Relaxed structures from a DFT study of the aqueous cleavage of the Si-Si bond of Si(SiH3)2(OH)-SiH3 (a cluster model of silicon) by water (helped by HF); 3 further explicit waters

They can include metastable forms and fragments. Learned potentials proposed many of the starting structures.

The reactants' complex (1 F, 19 H, 5 O and 4 Si atoms, singlet), relaxed in B3LYP-D4 in a continuum of water:
29
pbc="F F F"
O -0.103 0.056 0.016
Si 1.452 0.301 0.609
Si 2.849 0.321 -1.278
Si 1.58 2.356 1.749
Si 2.043 -1.459 2.055
O -2.967 -0.59 -2.133
F -4.184 -0.408 -0.099
O -2.164 0.053 1.655
O -1.302 1.537 -2.002
O -0.821 -2.134 -1.534
H -3.654 -0.493 -1.018
H 2.78 -0.979 -1.996
H 2.442 1.401 -2.216
H 4.254 0.559 -0.852
H 1.227 3.484 0.846
H 0.648 2.374 2.908
H 2.965 2.563 2.251
H 1.981 -2.765 1.345
H 3.427 -1.258 2.562
H 1.116 -1.515 3.218
H -2.435 0.249 -2.204
H -2.269 -1.28 -1.972
H -2.946 -0.138 1.088
H -0.868 0.046 0.67
H -2.125 -0.68 2.29
H -0.699 1.629 -2.756
H -0.774 1.083 -1.305
H -0.476 -1.422 -0.946
H -0.975 -2.891 -0.949

The products' complex (1 F, 19 H, 5 O and 4 Si atoms, singlet), relaxed in B3LYP-D4 in a continuum of water:
29
pbc="F F F"
O -0.81 -1.63 -1.261
Si 0.203 -0.296 -1.142
Si -0.33 1.267 -2.819
Si 2.439 -1.054 -1.151
Si 2.219 2.492 1.141
O -2.872 0.891 0.814
F -1.826 -2.56 2.541
O 0.339 -0.904 2.523
O -2.874 -1.803 0.537
O -0.192 0.411 0.295
H -0.733 -2.228 -2.022
H -1.713 1.777 -2.615
H -0.255 0.621 -4.157
H 0.613 2.416 -2.797
H 2.75 -1.755 0.124
H 3.387 0.077 -1.319
H 2.64 -2.007 -2.276
H 3.324 3.405 1.531
H 2.627 1.097 1.43
H 1.954 2.65 -0.308
H -1.909 0.884 0.606
H -3.284 1.38 0.085
H -0.387 -1.562 2.6
H 1.15 -1.428 2.43
H 0.04 -0.073 1.143
H -2.181 -1.849 -0.166
H -2.302 -2.235 1.659
H 1.009 2.84 1.922
H -3.024 -0.825 0.649

An intermediate (1 F, 19 H, 5 O and 4 Si atoms, singlet), relaxed in B3LYP-D4 in a continuum of water:
29
pbc="F F F"
O -0.435 -0.937 -0.518
Si 0.743 0.512 -0.469
Si -0.193 1.491 -2.399
Si 2.667 -0.805 -0.813
Si 2.168 2.558 -0.186
O -2.234 0.207 2.017
F -1.78 -2.057 3.069
O -0.231 -2.642 1.401
O -3.059 -0.363 -0.322
O 0.08 0.735 1.121
H -0.322 -1.438 -1.34
H -1.234 2.482 -1.997
H -0.852 0.551 -3.355
H 0.84 2.246 -3.165
H 2.419 -2.218 -1.225
H 3.483 -0.866 0.436
H 3.534 -0.19 -1.858
H 1.421 3.856 -0.306
H 2.884 2.686 1.13
H 3.252 2.666 -1.213
H -2.728 -0.017 1.141
H -2.131 -0.668 2.514
H -1.038 -2.373 2.27
H -0.418 -3.523 1.038
H -0.319 -1.975 0.625
H -2.123 -0.642 -0.521
H -3.599 -1.164 -0.406
H 0.485 1.441 1.643
H -1.281 0.446 1.686
